Relaxed structures from a DFT study of these cases:
- bis(acetylacetonato)dicarbonylruthenium adsorbed on a full inhibitor layer of acetic acid (bound by AcOH + OH* → C2H3O2* + H2O; 3.4 per nm²) on amorphous SiO2 with 4.1 OH per nm²
- the reaction Ru(acac)2(CO)2 → Ru(acac)2(CO)* + CO (Ru(acac)2(CO)2 = bis(acetylacetonato)dicarbonylruthenium) at a full inhibitor layer of acetic acid (bound by AcOH + OH* → C2H3O2* + H2O; 3.4 per nm²) on amorphous SiO2 with 4.1 OH per nm²
- the reaction O-H* + Ru(acac)2(CO)2 → O-Ru(acac)(CO)2* + Hacac (Ru(acac)2(CO)2 = bis(acetylacetonato)dicarbonylruthenium) at a full inhibitor layer of acetic acid (bound by AcOH + OH* → C2H3O2* + H2O; 3.4 per nm²) on amorphous SiO2 with 4.1 OH per nm²
- the reaction [C2H3O2]* + Ru(acac)2(CO)2 → [C2H3O2]Ru(acac)2(CO)* + CO (Ru(acac)2(CO)2 = bis(acetylacetonato)dicarbonylruthenium) at a full inhibitor layer of acetic acid (bound by AcOH + OH* → C2H3O2* + H2O; 3.4 per nm²) on amorphous SiO2 with 4.1 OH per nm²
- bis(acetylacetonato)dicarbonylruthenium adsorbed on a full inhibitor layer of acetic acid (bound by AcOH + OH* → C2H3O2* + H2O; 3.4 per nm²), less one molecule per cell, on amorphous SiO2 with 4.1 OH per nm²
- the reaction O-H* + Ru(acac)2(CO)2 → O-Ru(acac)(CO)2* + Hacac (Ru(acac)2(CO)2 = bis(acetylacetonato)dicarbonylruthenium) at a full inhibitor layer of acetic acid (bound by AcOH + OH* → C2H3O2* + H2O; 3.4 per nm²), less one molecule per cell, on amorphous SiO2 with 4.1 OH per nm²
- the reaction Ru(acac)2(CO)2 → Ru(acac)2(CO)* + CO (Ru(acac)2(CO)2 = bis(acetylacetonato)dicarbonylruthenium) at a full inhibitor layer of acetic acid (bound by AcOH + OH* → C2H3O2* + H2O; 3.4 per nm²), less one molecule per cell, on amorphous SiO2 with 4.1 OH per nm²
- the reaction [C2H3O2]* + Ru(acac)2(CO)2 → [C2H3O2]Ru(acac)2(CO)* + CO (Ru(acac)2(CO)2 = bis(acetylacetonato)dicarbonylruthenium) at a full inhibitor layer of acetic acid (bound by AcOH + OH* → C2H3O2* + H2O; 3.4 per nm²), less one molecule per cell, on amorphous SiO2 with 4.1 OH per nm²

They can include metastable forms and reference structures, such as a clean host or a free molecule. Learned potentials proposed many of the starting structures, and made any amorphous part.

A slab (C8H20O64Si29), relaxed in r2SCAN+rVV10 with the first 34 atoms held:
121
Lattice="12.0481 0 0 -0.1842 12.0409 0 0 0 27.5" pbc="T T F"
H 6.495 8.504 6
H 1.397 2.37 6.221
H 5.891 4.253 6.189
H 11.44 11.547 6.235
O 0.269 11.591 6.618
O 0.771 2.226 6.933
O 8.161 3.645 7.092
H 10.633 4.226 7.212
Si 6.606 3.958 7.436
Si 6.571 8.685 7.449
Si 0.771 0.764 7.654
O 7.192 10.182 7.743
H 2.94 4.14 7.884
Si 9.444 3.98 8.027
O 5.941 2.668 8.148
O 7.549 7.546 8.092
O 5.076 8.57 8.086
O 2.237 0.405 8.21
O 6.488 5.182 8.481
O 9.145 0.083 8.704
O 11.695 0.874 8.784
O 9.067 5.368 8.81
O 3.884 10.753 8.875
O 9.703 2.679 8.951
Si 7.654 6.183 8.968
Si 7.948 10.878 9
Si 3.326 0.06 9.347
Si 10.2 1.178 9.301
Si 4.285 9.267 9.312
O 8.806 9.659 9.647
O 2.968 8.441 9.835
O 6.863 11.426 10.101
O 5.329 9.28 10.562
O 2.308 11.819 10.685
Si 3.004 4.298 9.328
O 3 5.892 9.476
O 4.47 1.164 9.662
Si 5.354 2.52 9.658
O 4.373 3.748 9.987
O 1.794 3.575 10.13
O 7.31 6.462 10.52
Si 2.844 7.025 10.586
O 6.538 2.643 10.768
O 10.34 1.101 10.905
Si 9.201 9.479 11.215
O 1.413 6.787 11.312
O 10.687 10.012 11.482
O 11.741 3.281 11.563
O 4.135 7.04 11.587
Si 1.312 3.316 11.659
O 9.01 7.968 11.738
Si 7.11 11.486 11.712
O 9.045 3.179 11.753
Si 10.458 2.371 11.919
Si 4.973 8.406 11.921
Si 7.602 2.465 11.97
Si 7.669 7.082 11.962
Si 2.005 0.295 12.13
O 7.908 0.882 12.073
O 8.197 10.378 12.092
O 1.969 1.924 12.209
O 0.32 11.823 12.354
O 6.41 7.964 12.522
O 1.758 4.571 12.608
O 5.879 11.258 12.744
Si 1.224 6.103 12.787
Si 11.415 10.611 12.791
O 3.994 9.256 12.886
O 7.97 5.929 13.039
O 0.233 9.366 13.346
O 2.747 11.623 13.257
O 10.731 1.822 13.403
O 11.76 6.076 13.394
O 7.065 2.86 13.453
O 1.968 7.228 13.713
O 10.368 11.255 13.873
Si 3.359 10.29 13.961
H 5.587 4.803 14.115
H 5.115 6.475 14.349
Si 1.152 8.487 14.353
Si 5.904 11.371 14.384
Si 10.266 0.716 14.476
Si 8.544 5.729 14.537
O 9.185 4.256 14.632
O 6.15 0.87 14.804
O 8.725 1.082 14.819
Si 7.353 1.94 14.772
O 9.707 6.835 14.848
C 5.197 5.509 14.851
Si 11.284 6.519 14.896
O 2.263 9.528 14.892
O 7.169 10.462 14.925
O 4.535 10.755 14.951
H 4.218 5.192 15.201
O 0.09 7.821 15.393
H 9.38 3.932 15.543
O 1.56 4.914 15.499
O 7.416 6.024 15.677
H 9.417 9.541 15.719
O 11.076 0.862 15.872
H 11.845 0.306 16.006
O 11.473 5.326 16.027
C 6.14 5.633 16.004
O 7.167 2.832 16.127
C 0.605 4.679 16.201
C 7.595 10.519 16.224
H 8.218 8.516 16.474
C 8.659 9.515 16.501
O 7.127 11.3 17.012
H 11.849 2.925 17.059
O 9.137 3.263 17.104
C 7.971 2.959 17.214
O 5.863 5.468 17.156
C 0.545 3.685 17.307
H 1.522 3.235 17.453
H 9.093 9.695 17.48
H 0.202 4.172 18.22
H 6.832 1.705 18.459
C 7.251 2.713 18.487
H 6.42 3.418 18.553
H 7.923 2.831 19.331

A slab (C20H34O70RuSi29), relaxed in r2SCAN+rVV10 with the first 34 atoms held:
154
Lattice="12.0481 0 0 -0.1842 12.0409 0 0 0 30" pbc="T T F"
H 6.495 8.504 6
H 1.397 2.37 6.221
H 5.891 4.253 6.189
H 11.44 11.547 6.236
O 0.269 11.591 6.618
O 0.771 2.226 6.933
O 8.161 3.645 7.092
H 10.633 4.226 7.212
Si 6.606 3.958 7.436
Si 6.571 8.685 7.449
Si 0.771 0.764 7.654
O 7.192 10.182 7.744
H 2.94 4.14 7.884
Si 9.444 3.98 8.027
O 5.941 2.668 8.148
O 7.549 7.546 8.092
O 5.076 8.57 8.086
O 2.237 0.405 8.21
O 6.488 5.182 8.481
O 9.145 0.083 8.704
O 11.695 0.874 8.784
O 9.067 5.368 8.81
O 3.884 10.753 8.875
O 9.703 2.679 8.951
Si 7.654 6.183 8.968
Si 7.948 10.878 9.001
Si 3.326 0.06 9.346
Si 10.2 1.178 9.301
Si 4.285 9.267 9.312
O 8.806 9.659 9.647
O 2.968 8.441 9.835
O 6.863 11.426 10.101
O 5.329 9.28 10.562
O 2.308 11.819 10.685
Si 3.007 4.304 9.328
O 3.039 5.901 9.457
O 4.475 1.159 9.66
Si 5.355 2.516 9.66
O 4.368 3.739 9.992
O 1.783 3.622 10.141
O 7.296 6.469 10.512
Si 2.846 7.02 10.575
O 6.527 2.636 10.787
O 10.332 1.101 10.906
Si 9.193 9.477 11.222
O 1.405 6.759 11.271
O 10.665 10.029 11.505
O 11.734 3.268 11.566
O 4.127 7.041 11.592
Si 1.301 3.326 11.665
O 9.007 7.959 11.739
Si 7.11 11.485 11.708
O 9.039 3.171 11.76
Si 10.453 2.357 11.941
Si 4.968 8.407 11.915
Si 7.602 2.452 11.983
Si 7.662 7.08 11.952
Si 1.983 0.309 12.119
O 7.916 0.872 12.073
O 8.165 10.353 12.101
O 1.995 1.939 12.181
O 0.288 11.869 12.318
O 6.406 7.963 12.519
O 1.725 4.576 12.637
O 5.869 11.28 12.734
Si 1.187 6.114 12.758
Si 11.398 10.659 12.804
O 3.997 9.269 12.875
O 7.929 5.894 13.008
O 11.712 6.106 13.346
O 0.262 9.426 13.322
O 2.708 11.619 13.25
O 10.722 1.831 13.428
O 7.064 2.821 13.479
O 1.929 7.247 13.667
Si 3.329 10.288 13.943
O 10.37 11.283 13.895
H 5.459 4.807 13.97
H 5.407 6.553 14.071
H 3.884 2.463 14.265
Si 1.127 8.506 14.327
Si 5.883 11.355 14.366
O 9.268 4.191 14.513
Si 8.543 5.626 14.474
Si 10.315 0.742 14.556
C 5.206 5.64 14.63
O 8.729 1.028 14.837
Si 7.381 1.894 14.793
Si 11.227 6.551 14.844
O 9.634 6.792 14.817
O 6.165 0.834 14.854
H 4.158 5.602 14.913
O 2.285 9.482 14.888
O 4.495 10.776 14.934
O 7.025 10.352 14.982
O 1.486 1.797 15.282
C 3.634 2.669 15.311
H 3.146 3.642 15.34
O 0.036 7.847 15.34
H 9.503 3.848 15.404
H 0.748 1.212 15.635
O 1.568 5.173 15.558
O 7.406 5.724 15.648
C 2.68 1.639 15.788
O 11.169 0.941 15.884
H 4.55 2.674 15.896
C 6.062 5.62 15.851
O 11.436 5.372 15.99
H 7.51 8.092 16.086
O 7.171 2.796 16.153
C 0.618 4.88 16.247
O 9.678 9.345 16.239
C 6.945 10.122 16.338
H 5.791 8.375 16.356
C 10.217 10.27 16.647
O 0.928 11.424 16.617
C 3.077 0.64 16.659
C 6.798 8.679 16.658
H 4.113 0.66 16.971
O 9.2 3.231 17.015
O 5.65 5.561 16.979
O 6.951 11.028 17.128
C 2.104 11.584 17.056
C 8.01 3.076 17.177
H 11.973 3.166 17.273
C 0.625 3.987 17.429
Ru 11.074 11.672 17.487
H 1.624 3.6 17.606
H 6.921 8.502 17.723
H 2.2 9.605 17.836
H 3.767 10.472 17.84
C 2.691 10.565 17.985
C 9.706 0.143 18.315
H 0.27 4.547 18.296
H 6.641 4.086 18.396
O 0.206 1.138 18.539
C 7.293 3.212 18.472
H 6.668 2.336 18.64
O 8.813 0.52 18.929
O 11.54 10.352 18.993
H 2.519 10.886 19.018
H 8.007 3.335 19.28
C 0.58 1.049 19.752
H 2.054 2.584 19.772
C -0.039 10.664 20.133
H 0.446 3.119 20.235
C 1.163 2.303 20.338
H 0.754 8.746 20.587
C 0.343 11.942 20.552
C 0.123 9.498 21.065
H 11.197 9.036 21.234
H 1.429 2.182 21.385
H 0.708 12.034 21.565
H 0.56 9.787 22.017

A slab (C15H26O68RuSi29), relaxed in r2SCAN+rVV10 with the first 34 atoms held:
139
Lattice="12.0481 0 0 -0.1842 12.0409 0 0 0 30" pbc="T T F"
H 6.495 8.504 6
H 1.397 2.37 6.221
H 5.891 4.253 6.189
H 11.44 11.547 6.235
O 0.269 11.591 6.618
O 0.771 2.226 6.933
O 8.161 3.645 7.092
H 10.633 4.226 7.212
Si 6.606 3.958 7.436
Si 6.571 8.685 7.449
Si 0.771 0.764 7.654
O 7.192 10.182 7.744
H 2.94 4.14 7.884
Si 9.444 3.98 8.027
O 5.941 2.668 8.148
O 7.549 7.546 8.092
O 5.076 8.57 8.086
O 2.237 0.405 8.21
O 6.488 5.182 8.481
O 9.145 0.083 8.704
O 11.695 0.874 8.784
O 9.067 5.368 8.81
O 3.884 10.753 8.875
O 9.703 2.679 8.951
Si 7.654 6.183 8.968
Si 7.948 10.878 9.001
Si 3.326 0.06 9.346
Si 10.2 1.178 9.301
Si 4.285 9.267 9.312
O 8.806 9.659 9.647
O 2.968 8.441 9.835
O 6.863 11.426 10.101
O 5.329 9.28 10.562
O 2.308 11.819 10.685
Si 3.003 4.302 9.331
O 3.009 5.897 9.473
O 4.472 1.163 9.663
Si 5.357 2.52 9.662
O 4.372 3.747 9.988
O 1.792 3.604 10.15
O 7.3 6.471 10.515
Si 2.846 7.025 10.587
O 6.529 2.645 10.788
O 10.337 1.093 10.902
Si 9.21 9.476 11.212
O 1.42 6.78 11.32
O 10.695 10.008 11.466
O 11.738 3.272 11.571
O 4.137 7.041 11.59
Si 1.304 3.322 11.674
O 9.012 7.964 11.736
Si 7.12 11.478 11.709
O 9.048 3.168 11.75
Si 10.46 2.35 11.935
Si 4.971 8.41 11.919
Si 7.608 2.457 11.98
Si 7.665 7.088 11.954
Si 2.001 0.305 12.127
O 7.903 0.874 12.072
O 8.202 10.369 12.093
O 1.985 1.934 12.208
O 0.32 11.831 12.34
O 6.409 7.972 12.523
O 1.74 4.57 12.647
O 5.893 11.233 12.745
Si 1.218 6.11 12.798
Si 11.42 10.613 12.778
O 3.982 9.257 12.881
O 7.945 5.921 13.023
O 0.276 9.367 13.285
O 2.757 11.642 13.252
O 10.732 1.794 13.404
O 11.752 6.097 13.404
O 7.099 2.832 13.482
O 1.968 7.227 13.73
Si 3.352 10.301 13.948
O 10.384 11.218 13.872
H 5.527 4.733 14.058
H 5.325 6.47 14.151
Si 1.148 8.503 14.335
Si 5.918 11.343 14.378
Si 10.356 0.688 14.531
Si 8.556 5.694 14.499
H 3.791 2.278 14.552
O 9.266 4.253 14.551
C 5.221 5.546 14.72
O 6.193 0.835 14.815
O 8.773 1.016 14.822
Si 7.424 1.881 14.778
O 9.666 6.856 14.818
Si 11.251 6.569 14.888
O 2.251 9.551 14.889
O 4.533 10.751 14.942
H 4.189 5.412 15.032
O 7.11 10.38 14.976
H 9.477 3.9 15.446
O 0.055 7.877 15.368
C 3.672 2.555 15.605
H 3 3.414 15.634
O 1.527 5.069 15.66
O 7.429 5.868 15.67
O 11.231 0.853 15.826
C 6.113 5.593 15.918
O 1.815 1.197 16.038
H 4.645 2.814 16.015
O 7.227 2.771 16.147
O 11.406 5.405 16.054
H 8.705 8.697 16.096
C 3.053 1.411 16.33
C 0.538 4.795 16.301
C 7.366 10.339 16.32
H 7.092 8.275 16.616
C 7.888 9.013 16.742
H 11.957 2.911 16.939
Ru 0.391 11.92 16.92
O 9.238 3.248 17.021
O 7.147 11.28 17.041
O 5.757 5.451 17.055
C 3.803 0.638 17.212
C 8.069 2.984 17.185
H 4.843 0.904 17.34
C 0.429 3.772 17.372
C 11.369 10.481 17.417
H 1.416 3.474 17.713
O 2.017 10.977 17.696
H 8.2 9.04 17.78
O 10.77 9.57 17.768
C 3.2 11.462 17.757
H 4.271 9.646 17.866
H 11.863 4.139 18.193
C 4.184 10.569 18.445
C 0.078 0.614 18.471
C 7.385 2.888 18.501
H 6.555 3.597 18.512
H 5.166 11.026 18.528
H 6.972 1.883 18.61
H 8.083 3.1 19.304
H 3.803 10.293 19.429
O 11.814 1.103 19.464

A slab (C20H34O70RuSi29), relaxed in r2SCAN+rVV10 with the first 34 atoms held:
154
Lattice="12.0481 0 0 -0.1842 12.0409 0 0 0 30" pbc="T T F"
H 6.495 8.504 6
H 1.397 2.37 6.221
H 5.891 4.253 6.189
H 11.44 11.547 6.236
O 0.269 11.591 6.618
O 0.771 2.226 6.933
O 8.161 3.645 7.092
H 10.633 4.226 7.212
Si 6.606 3.958 7.436
Si 6.571 8.685 7.449
Si 0.771 0.764 7.654
O 7.192 10.182 7.744
H 2.94 4.14 7.884
Si 9.444 3.98 8.027
O 5.941 2.668 8.148
O 7.549 7.546 8.092
O 5.076 8.57 8.086
O 2.237 0.405 8.21
O 6.488 5.182 8.481
O 9.145 0.083 8.704
O 11.695 0.874 8.784
O 9.067 5.368 8.81
O 3.884 10.753 8.875
O 9.703 2.679 8.951
Si 7.654 6.183 8.968
Si 7.948 10.878 9.001
Si 3.326 0.06 9.346
Si 10.2 1.178 9.301
Si 4.285 9.267 9.312
O 8.806 9.659 9.647
O 2.968 8.441 9.835
O 6.863 11.426 10.101
O 5.329 9.28 10.562
O 2.308 11.819 10.685
Si 2.994 4.298 9.33
O 2.969 5.891 9.488
O 4.466 1.168 9.66
Si 5.348 2.525 9.656
O 4.37 3.756 9.982
O 1.792 3.565 10.134
O 7.317 6.452 10.525
Si 2.842 7.029 10.596
O 6.528 2.648 10.767
O 10.344 1.106 10.904
Si 9.212 9.479 11.214
O 1.422 6.811 11.351
O 11.72 3.313 11.543
O 10.699 9.995 11.508
O 4.144 7.035 11.582
O 9.032 3.188 11.74
Si 1.29 3.317 11.657
O 9.016 7.967 11.731
Si 7.119 11.487 11.708
Si 10.449 2.388 11.907
Si 4.982 8.402 11.917
Si 7.592 2.47 11.968
Si 7.68 7.082 11.963
Si 2.003 0.281 12.136
O 7.902 0.888 12.066
O 8.208 10.381 12.088
O 1.913 1.909 12.207
O 0.359 11.732 12.416
O 6.417 7.961 12.52
O 1.743 4.569 12.613
O 5.895 11.241 12.742
Si 1.238 6.108 12.818
O 4.002 9.251 12.879
Si 11.39 10.574 12.851
O 7.995 5.949 13.06
O 2.814 11.653 13.23
O 10.736 1.842 13.383
O 7.06 2.863 13.452
O 11.788 6.107 13.458
O 0.112 9.283 13.466
O 1.985 7.22 13.76
Si 3.375 10.306 13.938
O 10.325 11.262 13.879
H 5.495 4.953 14.137
H 5.175 6.654 14.439
Si 1.162 8.478 14.398
Si 5.921 11.357 14.378
Si 10.288 0.742 14.468
O 9.185 4.244 14.628
Si 8.575 5.73 14.55
O 6.157 0.855 14.796
O 8.729 1.081 14.8
Si 7.357 1.93 14.759
O 2.257 9.562 14.843
C 3.605 2.518 14.883
C 5.186 5.667 14.904
O 9.747 6.817 14.897
O 7.158 10.432 14.948
O 4.55 10.743 14.944
Si 11.314 6.465 14.982
H 4.192 5.414 15.266
O 2.961 1.809 15.477
H 9.408 3.903 15.522
O 1.593 4.796 15.549
O 0.183 7.753 15.528
O 7.445 6.015 15.695
O 11.221 0.968 15.754
O 11.491 5.206 16.015
C 6.164 5.672 16.03
H 9.172 9.146 15.966
O 7.147 2.811 16.125
C 0.614 4.545 16.212
C 7.51 10.44 16.271
H 11.212 0.303 16.458
H 7.713 8.345 16.48
C 8.315 9.243 16.633
H 11.714 2.844 17.019
O 7.167 11.323 17.016
O 9.135 3.168 17.09
C 7.957 2.909 17.203
O 5.91 5.462 17.184
C 0.479 3.522 17.279
H 1.404 2.968 17.4
H 4.179 10.724 17.398
C 11.424 9.921 17.573
O 10.86 10.944 17.565
Ru 0.299 8.379 17.729
H 8.64 9.306 17.666
O 2.062 9.41 17.651
H 3.131 4.569 17.761
O 10.676 7.231 17.854
C 3.182 8.939 18.021
O 1.313 6.604 18.057
H 5.267 9.501 18.103
H 0.208 4.033 18.204
H 8.281 6.334 18.179
C 4.278 9.954 18.159
C 2.563 6.534 18.332
C 3.462 7.6 18.333
H 6.857 1.666 18.488
C 7.239 2.689 18.483
H 6.385 3.367 18.526
H 9.364 5.017 18.566
H 4.483 7.366 18.599
C 3.073 5.165 18.675
C 9.007 5.989 18.916
C 10.174 6.923 18.981
H 4.067 5.203 19.112
H 4.183 10.436 19.137
H 7.907 2.849 19.324
H 2.375 4.673 19.353
O 0.517 8.669 19.687
H 8.519 5.867 19.881
C 10.635 7.358 20.235
C 11.755 8.142 20.521
H 10.076 7.005 21.091
C 0.065 8.425 21.952
H 0.16 9.502 22.096
H 1.04 7.984 22.17
H 11.376 8.027 22.646

A slab (C19H34O69RuSi29), relaxed in r2SCAN+rVV10 with the first 34 atoms held:
152
Lattice="12.0481 0 0 -0.1842 12.0409 0 0 0 30" pbc="T T F"
H 6.495 8.504 6
H 1.397 2.37 6.221
H 5.891 4.253 6.189
H 11.44 11.547 6.236
O 0.269 11.591 6.618
O 0.771 2.226 6.933
O 8.161 3.645 7.092
H 10.633 4.226 7.212
Si 6.606 3.958 7.436
Si 6.571 8.685 7.449
Si 0.771 0.764 7.654
O 7.192 10.182 7.744
H 2.94 4.14 7.884
Si 9.444 3.98 8.027
O 5.941 2.668 8.148
O 7.549 7.546 8.092
O 5.076 8.57 8.086
O 2.237 0.405 8.21
O 6.488 5.182 8.481
O 9.145 0.083 8.704
O 11.695 0.874 8.784
O 9.067 5.368 8.81
O 3.884 10.753 8.875
O 9.703 2.679 8.951
Si 7.654 6.183 8.968
Si 7.948 10.878 9.001
Si 3.326 0.06 9.346
Si 10.2 1.178 9.301
Si 4.285 9.267 9.312
O 8.806 9.659 9.647
O 2.968 8.441 9.835
O 6.863 11.426 10.101
O 5.329 9.28 10.562
O 2.308 11.819 10.685
Si 2.993 4.297 9.33
O 2.97 5.89 9.488
O 4.467 1.167 9.66
Si 5.347 2.524 9.655
O 4.368 3.755 9.983
O 1.789 3.564 10.13
O 7.316 6.453 10.525
Si 2.84 7.03 10.595
O 6.528 2.649 10.766
O 10.345 1.106 10.904
Si 9.212 9.48 11.214
O 1.419 6.814 11.347
O 11.721 3.311 11.548
O 10.7 9.996 11.505
O 4.142 7.035 11.583
O 9.033 3.189 11.74
Si 1.292 3.317 11.656
O 9.016 7.968 11.731
Si 7.119 11.487 11.708
Si 10.45 2.386 11.909
Si 4.981 8.401 11.917
Si 7.594 2.469 11.963
Si 7.68 7.081 11.963
Si 2.005 0.284 12.138
O 7.905 0.888 12.063
O 8.205 10.38 12.088
O 1.918 1.912 12.206
O 0.358 11.736 12.416
O 6.415 7.955 12.522
O 1.747 4.573 12.605
O 5.893 11.247 12.742
Si 1.237 6.109 12.813
Si 11.39 10.576 12.849
O 4.002 9.252 12.878
O 8.002 5.947 13.055
O 2.811 11.654 13.235
O 10.73 1.84 13.387
O 7.057 2.863 13.446
O 11.786 6.109 13.452
O 0.111 9.286 13.466
O 1.984 7.223 13.754
Si 3.374 10.305 13.938
O 10.319 11.261 13.873
H 5.599 4.846 14.117
H 5.079 6.495 14.419
Si 1.161 8.478 14.396
Si 5.914 11.366 14.377
Si 10.277 0.737 14.466
Si 8.575 5.729 14.548
O 9.178 4.24 14.631
O 6.141 0.866 14.792
O 8.717 1.075 14.794
Si 7.35 1.93 14.755
O 2.257 9.56 14.844
C 5.203 5.514 14.885
O 9.749 6.81 14.901
O 7.154 10.446 14.948
O 4.548 10.742 14.945
Si 11.318 6.46 14.98
H 4.24 5.16 15.243
H 9.408 3.901 15.524
O 1.603 4.795 15.505
O 0.184 7.749 15.525
O 7.434 6.024 15.681
O 11.202 0.955 15.759
O 11.505 5.194 16.003
C 6.165 5.641 16.019
H 9.15 9.141 15.971
O 7.147 2.818 16.118
C 0.633 4.533 16.176
C 7.495 10.445 16.274
H 11.185 0.288 16.461
H 7.684 8.35 16.485
C 8.293 9.244 16.637
H 11.745 2.819 16.971
O 7.15 11.327 17.019
O 9.135 3.152 17.093
C 7.953 2.907 17.2
C 0.515 3.491 17.226
O 5.902 5.495 17.181
H 1.443 2.935 17.317
H 4.237 10.656 17.359
C 11.421 9.911 17.571
O 10.849 10.93 17.571
Ru 0.296 8.369 17.727
H 8.617 9.306 17.671
O 2.061 9.4 17.657
H 3.138 4.565 17.761
O 10.675 7.219 17.848
O 1.313 6.594 18.05
C 3.176 8.931 18.043
H 0.265 3.984 18.167
H 8.282 6.311 18.162
H 5.255 9.493 18.244
C 4.269 9.95 18.186
C 2.559 6.526 18.339
C 3.455 7.593 18.359
H 6.817 1.684 18.475
C 7.223 2.698 18.476
H 6.383 3.394 18.514
H 9.368 4.999 18.565
H 4.474 7.361 18.635
C 3.069 5.155 18.678
C 9.005 5.972 18.906
C 10.171 6.908 18.973
H 4.059 5.194 19.125
H 4.098 10.514 19.108
H 7.887 2.842 19.322
H 2.367 4.657 19.347
O 0.511 8.655 19.685
H 8.513 5.855 19.869
C 10.629 7.341 20.229
C 11.746 8.128 20.518
H 10.069 6.987 21.083
C 0.044 8.425 21.949
H 1.07 8.108 22.142
H 0.006 9.504 22.112
H 11.42 7.931 22.646

A slab (C8H20O64Si29), relaxed in r2SCAN+rVV10 with the first 34 atoms held:
121
Lattice="12.0481 0 0 -0.1842 12.0409 0 0 0 27.5" pbc="T T F"
H 6.495 8.504 6
H 1.397 2.37 6.221
H 5.891 4.253 6.189
H 11.44 11.547 6.235
O 0.269 11.591 6.618
O 0.771 2.226 6.933
O 8.161 3.645 7.092
H 10.633 4.226 7.212
Si 6.606 3.958 7.436
Si 6.571 8.685 7.449
Si 0.771 0.764 7.654
O 7.192 10.182 7.743
H 2.94 4.14 7.884
Si 9.444 3.98 8.027
O 5.941 2.668 8.148
O 7.549 7.546 8.092
O 5.076 8.57 8.086
O 2.237 0.405 8.21
O 6.488 5.182 8.481
O 9.145 0.083 8.704
O 11.695 0.874 8.784
O 9.067 5.368 8.81
O 3.884 10.753 8.875
O 9.703 2.679 8.951
Si 7.654 6.183 8.968
Si 7.948 10.878 9
Si 3.326 0.06 9.347
Si 10.2 1.178 9.301
Si 4.285 9.267 9.312
O 8.806 9.659 9.647
O 2.968 8.441 9.835
O 6.863 11.426 10.101
O 5.329 9.28 10.562
O 2.308 11.819 10.685
Si 3.002 4.297 9.327
O 3.011 5.892 9.466
O 4.472 1.164 9.663
Si 5.353 2.522 9.656
O 4.369 3.746 9.989
O 1.791 3.58 10.133
O 7.311 6.464 10.516
Si 2.847 7.022 10.577
O 6.539 2.665 10.76
O 10.339 1.1 10.906
Si 9.199 9.494 11.219
O 1.407 6.775 11.284
O 10.682 10.024 11.5
O 11.743 3.275 11.573
O 4.131 7.038 11.586
Si 1.314 3.309 11.661
O 9.013 7.98 11.738
Si 7.099 11.495 11.713
O 9.049 3.183 11.763
Si 10.458 2.365 11.926
Si 7.677 7.09 11.949
Si 4.974 8.403 11.926
Si 7.597 2.478 11.965
Si 2.007 0.286 12.135
O 7.896 0.897 12.052
O 8.187 10.387 12.094
O 1.973 1.919 12.212
O 0.322 11.817 12.357
O 6.411 7.946 12.521
O 1.754 4.569 12.612
O 5.869 11.282 12.746
Si 1.217 6.104 12.76
Si 11.41 10.619 12.814
O 4.002 9.254 12.892
O 8.004 5.925 13.011
O 2.745 11.606 13.256
O 10.729 1.826 13.416
O 7.047 2.884 13.443
O 11.751 6.064 13.371
O 0.201 9.358 13.381
H 5.428 5.291 13.746
O 1.951 7.232 13.684
O 10.371 11.269 13.892
Si 3.358 10.279 13.972
Si 1.144 8.48 14.362
Si 5.883 11.394 14.39
Si 10.227 0.718 14.481
Si 8.537 5.701 14.514
O 9.16 4.211 14.624
O 8.659 1.051 14.731
C 5.066 5.584 14.734
H 4.096 6.067 14.657
O 6.095 0.903 14.806
Si 7.321 1.944 14.751
Si 11.304 6.48 14.887
O 9.718 6.761 14.899
O 2.264 9.507 14.895
O 7.16 10.503 14.917
O 4.523 10.769 14.96
H 4.982 4.665 15.319
H 9.714 4.019 15.392
C 6.05 6.496 15.385
O 0.104 7.769 15.405
O 1.644 5.027 15.525
O 7.305 5.925 15.553
H 9.405 9.545 15.708
O 5.836 7.596 15.8
O 10.978 0.857 15.905
O 11.503 5.212 15.953
O 7.159 2.833 16.131
C 0.681 4.647 16.142
C 7.596 10.545 16.212
H 8.151 8.531 16.408
H 10.474 1.406 16.526
C 8.632 9.509 16.476
H 0.414 2.61 16.578
O 7.164 11.344 17.003
O 9.189 2.803 17.105
C 0.665 3.527 17.122
C 7.999 3.045 17.152
H 1.657 3.405 17.549
H 9.059 9.652 17.465
H 11.959 3.675 17.891
H 6.868 4.599 18.027
C 7.305 3.644 18.328
H 6.486 2.993 18.634
H 8.004 3.791 19.145
